Relaxed point defects in Si3N4 (P63/m)

Each is one defect in a periodic cell, named by the atoms that it adds and removes. Nearby atoms may have rearranged, and its site needn't be the most stable one. Unless it was free, the lattice is the bulk crystal's, which may come from another functional.

One interstitial O atom (N48OSi36, charge +2), loosely relaxed in HSE06:
85
Lattice="3.8028 -6.5867 5.8113 -7.6057 0 5.8113 -3.8028 -6.5867 -5.8113" pbc="T T T"
N -6.221 -6.398 -2.165
N -2.427 -4.614 -2.159
N -2.769 -8.774 -2.148
Si -1.436 -7.697 -2.095
N -1.381 -1.958 -0.762
N -1.025 -11.096 -0.719
Si -3.668 -9.286 -0.736
N -5.233 -8.579 -0.735
N -9.002 -6.803 -0.695
N -1.455 -6.757 -0.668
Si -6.217 -5.447 -0.723
Si -1.597 -5.005 -0.697
N -4.824 -4.41 -0.72
Si -0.253 -10.718 0.749
O -0.533 -8.934 0.683
N -2.979 -8.705 0.733
Si -6.026 -8.097 0.727
N -6.188 -6.379 0.737
Si -4.024 -3.902 0.737
N -3.786 -2.2 0.708
Si -2.203 -1.532 0.711
N -7.607 -8.782 0.845
Si -8.988 -7.747 0.76
Si -1.703 -7.617 0.771
N -2.434 -4.601 0.751
Si -2.458 -12.06 2.194
Si -5.4 -11.679 2.186
N -1.027 -11.076 2.21
N -3.818 -11.001 2.183
Si -3.625 -9.305 2.204
N -5.203 -8.568 2.189
N -8.971 -6.823 2.246
N -1.448 -6.766 2.201
Si -6.226 -5.403 2.168
Si 1.382 -5.397 2.201
Si -9.183 -5.084 2.226
Si -1.597 -5.022 2.206
N -7.615 -4.387 2.185
N -4.824 -4.405 2.189
N 0.003 -4.375 2.195
Si -7.373 -2.683 2.16
Si 0.206 -2.659 2.185
N -1.377 -1.967 2.181
N 0.023 -8.796 3.537
Si -0.216 -10.51 3.64
N -2.677 -8.852 3.572
Si 1.6 -8.106 3.578
Si -5.826 -7.973 3.629
Si -1.349 -7.754 3.626
N 1.388 -6.39 3.611
N -6.214 -6.324 3.639
Si -4.02 -3.902 3.642
N -6.61 -2.157 3.625
N -3.825 -2.195 3.64
Si -2.242 -1.53 3.624
Si -5.195 -1.156 3.647
N -6.199 -11.218 3.665
Si -7.781 -10.601 3.693
N -2.44 -4.609 3.652
N -7.49 -8.768 4.107
N -4.841 -8.316 4.979
Si -5.363 -11.672 5.121
N -3.791 -10.977 5.104
Si -3.436 -9.293 5.058
N -1.406 -6.813 5.081
Si 1.328 -5.476 5.085
Si -6.228 -5.358 5.09
Si -1.617 -5.089 5.096
N -7.614 -4.357 5.099
N -4.82 -4.373 5.108
N -0.023 -4.409 5.091
Si -7.4 -2.639 5.084
N -7.086 -8.843 5.549
Si -5.713 -7.944 6.381
N -2.712 -8.806 6.548
Si -1.349 -7.744 6.549
N 1.383 -6.401 6.541
N -6.172 -6.322 6.54
N -6.239 -11.258 6.586
N -2.441 -4.637 6.556
Si -4.004 -3.908 6.565
N -6.596 -2.155 6.55
N -5.177 -8.539 7.895
N -1.408 -6.802 8.002
N -4.807 -4.365 8.045

One interstitial O atom (N48OSi36, charge +1, atomic moments summing to 0.8 μB), loosely relaxed in HSE06:
85
Lattice="3.8028 -6.5867 5.8113 -7.6057 0 5.8113 -3.8028 -6.5867 -5.8113" pbc="T T T"
N -2.789 -8.765 -2.176
N -2.399 -4.536 -2.217
N -6.311 -6.439 -2.134
N -1.527 -6.691 -0.788
Si -1.601 -4.969 -0.754
N -1.009 -11.148 -0.725
Si -3.617 -9.262 -0.738
N -5.199 -8.572 -0.724
N -8.995 -6.826 -0.745
Si -6.232 -5.462 -0.716
N -4.821 -4.45 -0.727
N -1.396 -1.962 -0.743
N 0.038 -8.325 0.592
N -2.816 -8.712 0.709
Si -6.02 -8.114 0.733
Si -8.982 -7.742 0.724
Si -1.584 -7.525 0.682
N -6.201 -6.394 0.74
N -2.423 -4.573 0.723
Si -4.032 -3.919 0.723
N -3.828 -2.21 0.712
Si -2.238 -1.549 0.719
Si -0.233 -11.023 0.781
N -7.607 -8.782 0.758
O -0.271 -9.428 1.211
Si -2.509 -12.118 2.215
Si -5.408 -11.653 2.172
N -3.81 -10.983 2.168
Si -3.606 -9.268 2.171
N -5.194 -8.564 2.194
N -8.986 -6.81 2.192
N -1.473 -6.745 2.192
Si -6.221 -5.437 2.178
Si 1.389 -5.376 2.201
Si -9.16 -5.09 2.189
Si -1.594 -5.007 2.186
N -7.595 -4.388 2.171
N -4.821 -4.428 2.178
N 0 -4.361 2.179
Si -7.392 -2.677 2.172
Si 0.203 -2.646 2.173
N -1.388 -1.965 2.177
N -0.986 -11.344 2.27
N -6.218 -11.202 3.64
Si -0.226 -10.547 3.625
N -2.77 -8.794 3.608
N -0.036 -8.806 3.624
Si -6.015 -8.09 3.645
Si 1.555 -8.123 3.614
Si -9.006 -7.733 3.641
Si -1.397 -7.742 3.625
N -6.212 -6.367 3.646
N 1.343 -6.398 3.602
N -2.429 -4.589 3.636
Si -4.018 -3.911 3.623
N -6.599 -2.158 3.617
N -3.819 -2.214 3.605
Si -2.238 -1.551 3.638
Si -5.179 -1.164 3.611
Si -7.803 -10.515 3.675
N -7.615 -8.782 3.77
Si -5.356 -11.703 5.057
N -3.794 -10.987 5.085
Si -3.56 -9.283 5.07
N -5.123 -8.52 5.07
N -1.426 -6.788 5.073
Si 1.313 -5.482 5.073
Si -6.217 -5.361 5.064
Si -1.611 -5.062 5.085
N -4.817 -4.369 5.079
N -0.014 -4.389 5.088
N -7.604 -4.348 5.078
Si -7.402 -2.633 5.074
N -6.193 -11.355 6.52
N -2.787 -8.764 6.53
Si -5.809 -7.917 6.501
Si -1.386 -7.738 6.526
N 1.338 -6.418 6.53
N -6.092 -6.253 6.534
N -2.444 -4.622 6.539
Si -4.017 -3.904 6.55
N -6.601 -2.144 6.532
N -5.184 -8.533 7.962
N -1.411 -6.789 7.977
N -4.813 -4.371 8.029

One interstitial O atom (N48OSi36), loosely relaxed in HSE06:
85
Lattice="3.8028 -6.5867 5.8113 -7.6057 0 5.8113 -3.8028 -6.5867 -5.8113" pbc="T T T"
N -2.783 -8.758 -2.179
N -2.394 -4.532 -2.216
N -6.346 -6.446 -2.129
N -1.493 -6.705 -0.771
Si -1.595 -4.988 -0.755
N -1.01 -11.138 -0.737
Si -3.601 -9.249 -0.733
N -5.19 -8.562 -0.724
N -9.009 -6.817 -0.746
Si -6.234 -5.454 -0.722
N -4.815 -4.457 -0.739
N -1.382 -1.952 -0.741
N -7.609 -8.774 0.732
N -2.802 -8.712 0.708
N 0.044 -8.36 0.654
Si -6.018 -8.109 0.733
Si -8.985 -7.735 0.723
Si -1.483 -7.582 0.703
N -6.204 -6.389 0.735
N -2.419 -4.564 0.715
Si -4.03 -3.92 0.711
N -3.83 -2.208 0.725
Si -2.239 -1.55 0.713
Si -0.245 -10.995 0.783
O -0.315 -9.495 1.379
Si -2.509 -12.131 2.211
Si -5.4 -11.643 2.166
N -3.798 -10.979 2.165
Si -3.591 -9.259 2.165
N -5.181 -8.558 2.187
N -8.996 -6.8 2.188
N -1.517 -6.737 2.206
Si -6.222 -5.436 2.176
Si 1.385 -5.386 2.181
Si -9.163 -5.078 2.181
Si -1.604 -5.016 2.183
N -7.592 -4.384 2.166
N -4.816 -4.433 2.17
N -0.005 -4.363 2.174
Si -7.4 -2.668 2.167
Si 0.204 -2.648 2.175
N -1.386 -1.952 2.177
N -0.958 -11.444 2.283
N -6.216 -11.199 3.63
Si -0.226 -10.534 3.598
N -2.766 -8.797 3.614
Si -6.016 -8.098 3.643
Si 1.554 -8.12 3.615
Si -8.989 -7.731 3.642
Si -1.397 -7.732 3.628
N -6.206 -6.369 3.637
N 1.346 -6.392 3.595
N -2.425 -4.567 3.638
Si -4.019 -3.908 3.615
N -6.595 -2.158 3.613
N -3.822 -2.211 3.601
Si -2.24 -1.552 3.641
Si -5.18 -1.158 3.611
Si -7.804 -10.504 3.66
N -7.61 -8.785 3.674
N -0.033 -8.787 3.702
Si -5.363 -11.689 5.055
N -3.797 -10.981 5.084
Si -3.579 -9.271 5.071
N -5.137 -8.519 5.077
N -1.445 -6.776 5.078
Si 1.316 -5.476 5.065
Si -6.211 -5.373 5.062
Si -1.607 -5.049 5.083
N -7.6 -4.352 5.073
N -4.814 -4.368 5.071
N -0.01 -4.38 5.082
Si -7.397 -2.638 5.072
N -6.195 -11.329 6.511
N -2.785 -8.763 6.527
Si -5.908 -7.959 6.517
Si -1.389 -7.733 6.526
N 1.319 -6.423 6.518
N -6.087 -6.26 6.518
N -2.44 -4.604 6.536
Si -4.02 -3.898 6.543
N -6.597 -2.148 6.533
N -5.184 -8.538 7.971
N -1.417 -6.782 7.977
N -4.815 -4.378 8.016

One interstitial O atom (N48OSi36, charge -1, atomic moments summing to 0.8 μB), loosely relaxed in HSE06:
85
Lattice="3.8028 -6.5867 5.8113 -7.6057 0 5.8113 -3.8028 -6.5867 -5.8113" pbc="T T T"
N -2.813 -8.763 -2.179
N -6.194 -6.38 -2.173
N -2.445 -4.623 -2.174
N -1.035 -10.989 -0.722
Si -3.624 -9.272 -0.727
N -5.208 -8.566 -0.732
N -9.047 -6.754 -0.732
N -1.452 -6.802 -0.729
Si -6.239 -5.436 -0.726
Si -1.61 -5.081 -0.722
N -4.825 -4.433 -0.73
N -1.36 -1.978 -0.74
N -3.762 -2.255 0.646
Si -0.236 -10.496 0.739
N -7.625 -8.78 0.727
N -2.812 -8.782 0.728
N -0.017 -8.777 0.72
Si -6.033 -8.108 0.725
Si -1.413 -7.754 0.719
Si -9.004 -7.73 0.7
N -6.21 -6.383 0.727
N -2.433 -4.646 0.734
Si -4.012 -3.95 0.72
Si -2.196 -1.53 0.714
Si -2.495 -12.027 2.177
N -3.882 -11.004 2.195
N -1.063 -11.004 2.179
Si -3.636 -9.305 2.181
N -5.19 -8.533 2.175
N -9.053 -6.789 2.169
N -1.43 -6.797 2.165
Si -6.235 -5.434 2.182
Si 1.387 -5.426 2.189
Si -9.212 -5.063 2.183
Si -1.606 -5.07 2.195
N -7.621 -4.4 2.174
N -4.826 -4.422 2.176
N -0.01 -4.397 2.189
Si -7.391 -2.681 2.179
Si 0.19 -2.678 2.178
N -1.399 -1.98 2.185
Si -0.232 -10.511 3.623
N -2.798 -8.777 3.62
N -0.007 -8.793 3.606
N -7.641 -8.744 3.636
Si -6.029 -8.119 3.635
Si 1.592 -8.116 3.626
Si -1.394 -7.759 3.598
Si -9.026 -7.732 3.621
N -6.208 -6.385 3.633
N 1.401 -6.389 3.631
N -2.455 -4.609 3.641
Si -4.049 -3.867 3.64
N -6.556 -2.307 3.639
N -3.875 -2.16 3.644
Si -2.277 -1.525 3.632
Si -5.342 -1.048 3.552
N -6.161 -10.951 3.705
Si -7.813 -10.46 3.655
N -1.41 -6.811 5.04
Si -5.403 -11.6 5.103
N -3.796 -10.962 5.122
Si -3.593 -9.248 5.088
N -5.169 -8.52 5.097
Si -6.231 -5.442 5.088
Si 1.373 -5.435 5.082
Si -1.617 -5.08 5.098
N -7.626 -4.422 5.102
N -4.841 -4.415 5.094
N -0.02 -4.405 5.086
Si -7.392 -2.712 5.079
N -2.761 -8.757 6.538
Si -6.022 -8.105 6.544
Si -1.316 -7.796 6.46
N -6.203 -6.379 6.55
N 1.435 -6.39 6.523
N -2.458 -4.65 6.547
Si -4.024 -3.916 6.543
N -6.601 -2.183 6.534
N -6.248 -11.177 6.561
N -0.99 -6.842 7.847
N -5.184 -8.575 7.987
N -4.827 -4.387 8.013
Si -1.733 -5.197 8.056
O -2.832 -6.521 8.58

One interstitial O atom (N48OSi36, charge -2), relaxed in HSE06:
85
Lattice="3.8028 -6.5867 5.8113 -7.6057 0 5.8113 -3.8028 -6.5867 -5.8113" pbc="T T T"
N -2.816 -8.76 -2.179
N -6.17 -6.383 -2.161
N -2.45 -4.631 -2.176
N -1.035 -10.975 -0.734
Si -3.627 -9.276 -0.726
N -5.213 -8.574 -0.733
N -1.452 -6.806 -0.731
N -9.034 -6.735 -0.73
Si -6.237 -5.435 -0.729
Si -1.612 -5.084 -0.723
N -4.823 -4.431 -0.729
N -1.358 -1.993 -0.749
N -3.749 -2.262 0.632
Si -0.252 -10.505 0.743
N -7.622 -8.782 0.726
N -2.816 -8.783 0.729
N -0.021 -8.781 0.719
Si -6.03 -8.109 0.725
Si -1.416 -7.758 0.72
Si -8.999 -7.726 0.681
N -6.207 -6.383 0.727
N -2.433 -4.655 0.736
Si -4.009 -3.945 0.717
Si -2.189 -1.531 0.706
Si -2.566 -12.073 2.165
N -3.906 -11.007 2.192
N -1.089 -11.014 2.175
Si -3.641 -9.325 2.185
N -5.183 -8.522 2.173
N -9.051 -6.792 2.162
N -1.429 -6.802 2.169
Si -6.232 -5.435 2.181
Si 1.39 -5.425 2.188
Si -9.212 -5.064 2.18
Si -1.607 -5.074 2.201
N -7.619 -4.4 2.172
N -4.824 -4.424 2.172
N -0.01 -4.396 2.187
Si -7.385 -2.673 2.179
Si 0.188 -2.674 2.176
N -1.402 -1.984 2.184
Si -5.432 -0.959 3.494
Si -0.247 -10.522 3.611
N -2.797 -8.774 3.622
N -0.004 -8.801 3.597
N -7.639 -8.744 3.634
Si -6.024 -8.13 3.634
Si 1.595 -8.119 3.621
Si -1.389 -7.763 3.609
Si -9.024 -7.735 3.616
N -6.209 -6.389 3.633
N 1.395 -6.392 3.623
N -2.458 -4.613 3.645
Si -4.056 -3.846 3.638
N -6.549 -2.324 3.635
N -3.89 -2.152 3.639
Si -2.3 -1.528 3.63
N -6.135 -10.904 3.706
Si -7.796 -10.468 3.65
N -1.392 -6.814 5.047
Si -5.401 -11.584 5.101
N -3.786 -10.95 5.135
Si -3.576 -9.236 5.101
N -5.159 -8.509 5.102
Si -6.23 -5.444 5.086
Si 1.387 -5.437 5.073
Si -1.617 -5.088 5.106
N -7.627 -4.426 5.101
N -4.846 -4.413 5.091
N -0.015 -4.409 5.084
Si -7.384 -2.713 5.069
Si -6.025 -8.107 6.543
Si -1.273 -7.76 6.507
N -6.205 -6.38 6.549
N 1.497 -6.394 6.492
N -2.478 -4.681 6.547
Si -4.024 -3.919 6.542
N -6.602 -2.181 6.53
N -6.253 -11.17 6.565
N -2.741 -8.737 6.551
N -0.85 -6.806 7.844
N -5.187 -8.581 7.981
N -4.836 -4.374 8.01
Si -1.797 -5.295 8.073
O -2.909 -6.502 8.713
